Relaxed structures from a DFT study of In(acac)3 adsorbed on bare Cu(111)

They can include metastable forms and reference structures, such as a clean host or a free molecule. Learned potentials proposed many of the starting structures, and made any amorphous part.

A slab (C15Cu108H21InO6), relaxed in vdW-DF2 with the first 54 atoms held:
151
Lattice="13.7917 0 0 -6.8958 11.9439 0 0 0 31.629" pbc="T T F"
Cu 3.065 0 5.271
Cu 7.662 0 5.271
Cu 12.259 0 5.271
Cu 0.766 1.327 5.271
Cu 5.363 1.327 5.271
Cu 9.961 1.327 5.271
Cu -1.533 2.655 5.271
Cu 3.065 2.655 5.271
Cu 7.662 2.655 5.271
Cu 0.767 3.981 5.271
Cu 5.363 3.981 5.271
Cu 9.961 3.981 5.271
Cu -1.533 5.308 5.271
Cu 3.065 5.308 5.271
Cu 7.662 5.308 5.271
Cu -3.831 6.636 5.271
Cu 0.766 6.636 5.271
Cu 5.363 6.636 5.271
Cu -1.533 7.963 5.271
Cu 3.065 7.963 5.271
Cu 7.662 7.963 5.271
Cu -3.831 9.289 5.271
Cu 0.767 9.289 5.271
Cu 5.363 9.289 5.271
Cu -6.13 10.617 5.271
Cu -1.533 10.617 5.271
Cu 3.065 10.617 5.271
Cu 1.533 0 7.439
Cu 6.13 0 7.439
Cu 10.726 0 7.439
Cu -0.766 1.327 7.439
Cu 3.831 1.327 7.439
Cu 8.428 1.327 7.439
Cu 1.533 2.655 7.439
Cu 6.13 2.655 7.439
Cu 10.726 2.655 7.439
Cu -0.766 3.981 7.439
Cu 3.831 3.981 7.439
Cu 8.428 3.981 7.439
Cu -3.065 5.308 7.439
Cu 1.533 5.308 7.439
Cu 6.13 5.308 7.439
Cu -0.767 6.636 7.439
Cu 3.831 6.636 7.439
Cu 8.428 6.636 7.439
Cu -3.065 7.963 7.439
Cu 1.533 7.963 7.439
Cu 6.13 7.963 7.439
Cu -5.363 9.289 7.439
Cu -0.767 9.289 7.439
Cu 3.831 9.289 7.439
Cu -3.065 10.617 7.439
Cu 1.533 10.617 7.439
Cu 6.13 10.617 7.439
Cu -0.016 2.621 9.527
Cu 2.285 1.326 9.641
Cu 6.881 1.308 9.579
Cu 11.476 1.293 9.571
Cu 4.558 2.628 9.622
Cu 9.183 2.628 9.576
Cu 2.273 3.949 9.647
Cu -2.292 3.971 9.628
Cu 6.889 3.954 9.57
Cu 4.568 5.279 9.602
Cu 9.185 5.281 9.576
Cu -2.296 6.586 9.625
Cu 2.269 6.599 9.613
Cu 6.891 6.602 9.577
Cu -0.002 7.919 9.622
Cu 4.591 7.927 9.571
Cu 9.187 7.943 9.574
Cu -2.312 9.265 9.574
Cu 2.27 9.267 9.57
Cu 6.882 9.253 9.578
Cu -4.61 10.597 9.574
Cu -0.026 10.595 9.579
Cu 4.575 10.576 9.578
Cu -2.314 11.922 9.584
Cu 2.272 11.913 9.578
Cu 6.878 11.916 9.579
Cu -0.017 5.29 9.685
Cu 0.708 1.226 11.734
Cu 5.378 1.268 11.745
Cu 9.92 1.283 11.724
Cu 12.203 2.545 11.693
Cu 0.654 3.823 11.691
Cu 9.91 3.93 11.726
Cu 5.411 3.951 11.721
Cu 3.134 5.28 11.725
Cu 5.382 6.615 11.739
Cu 9.904 6.61 11.713
Cu 7.647 7.926 11.748
Cu -1.57 7.968 11.735
Cu 3.092 8.014 11.678
Cu -3.854 9.25 11.738
Cu 0.74 9.306 11.745
Cu 3.033 10.596 11.75
Cu 7.65 10.555 11.72
Cu 5.313 11.848 11.729
Cu -3.847 11.874 11.74
Cu 7.645 2.61 11.751
Cu 7.655 5.272 11.751
Cu 0.708 6.713 11.845
Cu 5.363 9.247 11.754
Cu -1.558 10.588 11.755
Cu 0.745 11.914 11.752
Cu 3.121 2.576 11.868
Cu -1.616 5.308 11.935
O 1.887 5.771 13.428
O 2.705 3.09 13.862
In -0.255 2.649 14.136
O -1.366 4.879 14.166
H -2.353 7.416 14.488
C 2.376 5.932 14.628
H 10.164 6.21 14.624
H 2.589 8.068 14.703
H -5.773 10.057 14.678
H 9.26 0.725 14.78
C 3.298 3.604 14.879
O 0.537 0.695 15.031
O 11.615 1.962 15.105
H 4.967 2.277 15.067
C -2.738 6.608 15.121
C -1.691 5.515 15.245
C 3.131 4.953 15.288
C 2.111 7.272 15.286
H 1.035 7.47 15.281
C 11.31 0.746 15.404
C 6.716 11.622 15.351
C 5.307 11.599 15.485
C 7.496 10.337 15.599
C 9.834 0.511 15.688
C 4.166 2.669 15.703
H 4.869 10.643 15.741
H 6.856 9.511 15.909
H 3.557 1.817 16.02
H 2.728 11.434 16.007
O 0.426 3.473 16.076
H -3.019 7.023 16.088
H 3.57 5.233 16.237
H 2.478 7.308 16.312
H -5.534 10.519 16.361
H 9.497 1.212 16.455
C -1.117 5.279 16.509
H 4.604 3.155 16.574
C -0.104 4.354 16.844
H -1.471 5.905 17.316
H 1.54 4.618 18.191
C 0.474 4.38 18.253
H 0.39 3.385 18.695
H -0.018 5.109 18.896

The free adsorbate (C15H21InO6), relaxed in rev-vdW-DF2:
43
C15H21InO6
In -0.021 -0.063 0.05
C 0.317 0.968 -4.273
C 0.441 1.12 -2.778
O 0.004 0.124 -2.104
C 1.005 2.298 -2.257
C 1.204 2.62 -0.902
C 1.833 3.946 -0.552
O 0.901 1.892 0.105
H 0.852 0.061 -4.589
H 0.71 1.832 -4.821
H -0.742 0.821 -4.532
H 1.325 3.043 -2.984
H 2.75 3.764 0.029
H 2.074 4.548 -1.435
H 1.148 4.508 0.1
C -3.989 1.777 0.892
C -2.648 1.141 1.161
O -2.009 0.78 0.113
C -2.218 0.995 2.493
C -1.018 0.414 2.94
C -0.751 0.338 4.422
O -0.093 -0.08 2.207
H -4.612 1.072 0.322
H -4.512 2.067 1.809
H -3.845 2.663 0.256
H -2.894 1.363 3.263
H -1.57 0.75 5.022
H -0.581 -0.711 4.706
H 0.177 0.885 4.647
C -1.027 -4.37 -0.458
C -0.179 -3.137 -0.27
O -0.841 -2.05 -0.136
C 1.221 -3.269 -0.255
C 2.17 -2.246 -0.081
C 3.636 -2.601 -0.077
O 1.924 -1 0.082
H -1.648 -4.244 -1.357
H -0.431 -5.284 -0.552
H -1.716 -4.467 0.394
H 1.614 -4.277 -0.382
H 3.812 -3.674 -0.214
H 4.082 -2.276 0.874
H 4.144 -2.042 -0.877

The free adsorbate (C15H21InO6), relaxed in vdW-DF2:
43
C15H21InO6
In -0.022 -0.062 0.048
C 0.319 1.008 -4.323
C 0.448 1.154 -2.815
O 0.001 0.15 -2.143
C 1.023 2.329 -2.287
C 1.231 2.653 -0.931
C 1.874 3.987 -0.58
O 0.928 1.925 0.088
H 0.843 0.104 -4.642
H 0.718 1.866 -4.862
H -0.735 0.877 -4.58
H 1.342 3.068 -3.008
H 2.787 3.803 -0.01
H 2.11 4.581 -1.461
H 1.198 4.55 0.067
C -4.043 1.784 0.922
C -2.688 1.147 1.19
O -2.049 0.79 0.13
C -2.252 1 2.523
C -1.045 0.428 2.977
C -0.779 0.355 4.472
O -0.106 -0.063 2.245
H -4.663 1.082 0.36
H -4.559 2.069 1.838
H -3.905 2.667 0.294
H -2.925 1.361 3.288
H -1.599 0.759 5.063
H -0.604 -0.685 4.756
H 0.136 0.908 4.698
C -1.02 -4.427 -0.46
C -0.168 -3.182 -0.274
O -0.841 -2.091 -0.148
C 1.237 -3.31 -0.252
C 2.192 -2.287 -0.08
C 3.67 -2.649 -0.076
O 1.952 -1.032 0.083
H -1.631 -4.31 -1.358
H -0.423 -5.334 -0.546
H -1.705 -4.523 0.385
H 1.626 -4.311 -0.375
H 3.839 -3.716 -0.213
H 4.113 -2.33 0.869
H 4.175 -2.097 -0.872

A slab (C15Cu108H21InO6), relaxed in rev-vdW-DF2 with the first 54 atoms held:
151
Lattice="13.2553 0 0 -6.6277 11.4794 0 0 0 30.399" pbc="T T F"
Cu 2.946 0 5.066
Cu 7.364 0 5.066
Cu 11.783 0 5.066
Cu 0.737 1.276 5.066
Cu 5.155 1.276 5.066
Cu 9.574 1.276 5.066
Cu -1.473 2.551 5.066
Cu 2.946 2.551 5.066
Cu 7.364 2.551 5.066
Cu 0.737 3.826 5.066
Cu 5.155 3.826 5.066
Cu 9.574 3.826 5.066
Cu -1.473 5.102 5.066
Cu 2.946 5.102 5.066
Cu 7.364 5.102 5.066
Cu -3.682 6.378 5.066
Cu 0.737 6.378 5.066
Cu 5.155 6.378 5.066
Cu -1.473 7.654 5.066
Cu 2.946 7.654 5.066
Cu 7.364 7.654 5.066
Cu -3.682 8.928 5.066
Cu 0.737 8.928 5.066
Cu 5.155 8.928 5.066
Cu -5.891 10.204 5.066
Cu -1.473 10.204 5.066
Cu 2.946 10.204 5.066
Cu 1.473 0 7.15
Cu 5.891 0 7.15
Cu 10.309 0 7.15
Cu -0.737 1.276 7.15
Cu 3.682 1.276 7.15
Cu 8.1 1.276 7.15
Cu 1.473 2.551 7.15
Cu 5.891 2.551 7.15
Cu 10.309 2.551 7.15
Cu -0.737 3.826 7.15
Cu 3.682 3.826 7.15
Cu 8.1 3.826 7.15
Cu -2.946 5.102 7.15
Cu 1.473 5.102 7.15
Cu 5.891 5.102 7.15
Cu -0.737 6.378 7.15
Cu 3.682 6.378 7.15
Cu 8.1 6.378 7.15
Cu -2.946 7.654 7.15
Cu 1.473 7.654 7.15
Cu 5.891 7.654 7.15
Cu -5.155 8.928 7.15
Cu -0.737 8.928 7.15
Cu 3.682 8.928 7.15
Cu -2.946 10.204 7.15
Cu 1.473 10.204 7.15
Cu 5.891 10.204 7.15
Cu 2.207 1.261 9.204
Cu 6.624 1.262 9.222
Cu 11.036 1.266 9.225
Cu -0.019 2.531 9.229
Cu 4.412 2.529 9.207
Cu 8.837 2.544 9.238
Cu 2.207 3.811 9.205
Cu 6.626 3.814 9.229
Cu -0.022 5.085 9.244
Cu 4.414 5.09 9.208
Cu -2.212 6.341 9.225
Cu 2.205 6.358 9.208
Cu 6.625 6.354 9.241
Cu -0.014 7.631 9.209
Cu 4.408 7.641 9.212
Cu 8.82 7.644 9.186
Cu -2.227 8.915 9.203
Cu 2.2 8.909 9.204
Cu 6.615 8.914 9.217
Cu -4.427 10.175 9.228
Cu -0.017 10.182 9.214
Cu 4.406 10.185 9.208
Cu -2.215 11.457 9.216
Cu 2.201 11.467 9.225
Cu 6.623 11.464 9.206
Cu 11.041 3.818 9.297
Cu 8.827 5.079 9.258
Cu 9.54 6.421 11.241
Cu -1.468 7.671 11.239
Cu 0.755 1.226 11.28
Cu 5.124 1.246 11.285
Cu 9.54 1.179 11.276
Cu -1.393 2.48 11.322
Cu 2.937 2.515 11.284
Cu 7.298 2.473 11.271
Cu 0.768 3.786 11.261
Cu 5.09 3.804 11.258
Cu 9.594 3.853 11.32
Cu 2.928 5.08 11.284
Cu 7.273 5.155 11.335
Cu 0.76 6.376 11.269
Cu 5.103 6.369 11.287
Cu 2.933 7.633 11.289
Cu 7.329 7.661 11.295
Cu -3.696 8.911 11.308
Cu 0.733 8.905 11.265
Cu 5.133 8.899 11.291
Cu -1.486 10.194 11.317
Cu 2.934 10.155 11.282
Cu 7.357 10.178 11.293
Cu 0.71 11.431 11.287
Cu 5.169 11.405 11.256
Cu -3.694 11.453 11.267
Cu -1.413 5.097 11.421
O 8.012 3.877 12.833
O 10.331 2.39 12.887
O -1.679 5.366 13.518
In -2.904 7.443 13.56
H 0.127 3.425 13.764
H 2.406 0.36 13.928
H 1.343 9.069 13.985
C 10.022 2.2 14.132
C 7.953 3.601 14.1
H 0.919 4.954 14.157
H 5.876 4.021 14.327
H 10.896 0.293 14.475
C 0.169 4.231 14.521
C -1.159 4.921 14.61
O -1.036 8.019 14.575
O -3.657 9.255 14.606
C -1.533 10.361 14.622
C 8.884 2.764 14.732
C -0.672 9.246 14.669
C -2.944 10.314 14.69
H -1.068 11.344 14.696
H 11.98 1.649 14.799
C 2.918 0.118 14.879
C 10.94 1.307 14.911
C 6.823 4.228 14.854
H 6.961 5.322 14.854
C 0.805 9.463 14.866
H 1.065 10.521 14.998
H 3.562 0.964 15.152
O 9.528 6.341 15.252
H 0.499 3.817 15.482
H -4.492 11.45 15.636
H 1.146 8.879 15.735
H 8.734 2.566 15.793
H 6.759 3.87 15.889
C -1.792 5.054 15.856
H 10.678 1.257 15.975
C -3.033 5.67 16.097
H -1.295 4.598 16.712
H 8.579 5.168 17.37
C 9.604 5.555 17.468
H -3.732 6.56 17.91
H 10.179 4.907 18.14

A slab (C15Cu108H21InO6), relaxed in vdW-DF2 with the first 54 atoms held:
151
Lattice="13.7917 0 0 -6.8958 11.9439 0 0 0 31.629" pbc="T T F"
Cu 3.065 0 5.271
Cu 7.662 0 5.271
Cu 12.259 0 5.271
Cu 0.766 1.327 5.271
Cu 5.363 1.327 5.271
Cu 9.961 1.327 5.271
Cu -1.533 2.655 5.271
Cu 3.065 2.655 5.271
Cu 7.662 2.655 5.271
Cu 0.767 3.981 5.271
Cu 5.363 3.981 5.271
Cu 9.961 3.981 5.271
Cu -1.533 5.308 5.271
Cu 3.065 5.308 5.271
Cu 7.662 5.308 5.271
Cu -3.831 6.636 5.271
Cu 0.766 6.636 5.271
Cu 5.363 6.636 5.271
Cu -1.533 7.963 5.271
Cu 3.065 7.963 5.271
Cu 7.662 7.963 5.271
Cu -3.831 9.289 5.271
Cu 0.767 9.289 5.271
Cu 5.363 9.289 5.271
Cu -6.13 10.617 5.271
Cu -1.533 10.617 5.271
Cu 3.065 10.617 5.271
Cu 1.533 0 7.439
Cu 6.13 0 7.439
Cu 10.726 0 7.439
Cu -0.766 1.327 7.439
Cu 3.831 1.327 7.439
Cu 8.428 1.327 7.439
Cu 1.533 2.655 7.439
Cu 6.13 2.655 7.439
Cu 10.726 2.655 7.439
Cu -0.766 3.981 7.439
Cu 3.831 3.981 7.439
Cu 8.428 3.981 7.439
Cu -3.065 5.308 7.439
Cu 1.533 5.308 7.439
Cu 6.13 5.308 7.439
Cu -0.767 6.636 7.439
Cu 3.831 6.636 7.439
Cu 8.428 6.636 7.439
Cu -3.065 7.963 7.439
Cu 1.533 7.963 7.439
Cu 6.13 7.963 7.439
Cu -5.363 9.289 7.439
Cu -0.767 9.289 7.439
Cu 3.831 9.289 7.439
Cu -3.065 10.617 7.439
Cu 1.533 10.617 7.439
Cu 6.13 10.617 7.439
Cu 2.292 1.3 9.575
Cu 6.883 1.301 9.589
Cu 11.458 1.304 9.602
Cu 0 2.627 9.558
Cu 4.585 2.62 9.572
Cu 9.186 2.634 9.637
Cu 2.297 3.96 9.573
Cu 6.895 3.959 9.608
Cu 11.476 3.972 9.644
Cu -0.032 5.282 9.62
Cu 4.585 5.29 9.573
Cu 9.177 5.278 9.648
Cu -2.31 6.588 9.602
Cu 2.287 6.611 9.577
Cu 6.887 6.596 9.613
Cu -0.025 7.929 9.587
Cu 4.578 7.946 9.578
Cu 9.174 7.937 9.561
Cu -2.323 9.259 9.574
Cu 2.28 9.265 9.574
Cu 6.872 9.27 9.579
Cu -4.615 10.575 9.596
Cu -0.017 10.584 9.575
Cu 4.577 10.592 9.581
Cu -2.313 11.911 9.577
Cu 2.29 11.938 9.624
Cu 6.882 11.924 9.571
Cu 0.769 1.267 11.736
Cu 7.548 2.52 11.716
Cu -1.453 2.585 11.679
Cu 3.042 2.599 11.75
Cu 0.804 3.922 11.714
Cu 5.266 3.945 11.698
Cu 0.775 6.613 11.736
Cu 5.287 6.622 11.743
Cu 9.919 6.673 11.72
Cu -1.539 7.957 11.711
Cu 7.599 7.969 11.737
Cu 0.747 9.248 11.734
Cu 3.038 10.546 11.744
Cu -1.56 10.592 11.745
Cu 7.637 10.581 11.748
Cu -3.86 11.902 11.728
Cu 0.717 11.863 11.748
Cu 5.372 11.87 11.721
Cu 9.931 1.22 11.816
Cu 5.303 1.273 11.753
Cu 10.054 3.96 11.767
Cu 3.032 5.277 11.75
Cu 7.545 5.385 11.796
Cu 3.036 7.929 11.752
Cu -3.863 9.27 11.76
Cu 5.324 9.255 11.754
Cu -1.462 5.24 11.904
O 8.311 4.016 13.288
O 10.281 1.961 13.764
In -3.003 7.604 14.139
O -1.782 5.486 14.162
H -0.675 2.986 14.49
C 8.065 3.817 14.565
H 6.074 4.611 14.621
H 2.318 0.104 14.674
H 0.511 4.273 14.697
H 1.144 9.631 14.78
C 9.755 1.975 14.929
C -0.371 3.809 15.147
H 7.331 5.753 15.105
O -3.894 9.485 15.1
C 7.011 4.71 15.181
C -1.499 4.82 15.234
O -1.165 8.327 15.204
C 8.707 2.845 15.336
C -0.891 9.566 15.445
C -3.224 10.544 15.382
C -1.815 10.63 15.493
C -4.059 11.797 15.606
H 3.319 11.92 15.556
C 0.581 9.856 15.693
H -1.408 11.61 15.705
H 3.438 0.708 15.917
C 10.336 0.994 15.94
O 9.874 6.55 15.879
H 11.41 1.173 16.037
H 0.761 10.894 15.974
H -0.109 3.4 16.123
H 6.829 4.469 16.228
H 8.396 2.772 16.37
C -2.198 4.954 16.45
H -4.825 11.591 16.357
H 0.957 9.191 16.475
C 10.441 5.729 16.694
H 9.867 1.068 16.921
H -1.853 4.339 17.27
H 8.698 5.332 17.881
C 9.744 5.6 18.042
H 9.753 6.572 18.543
H 10.213 4.857 18.686
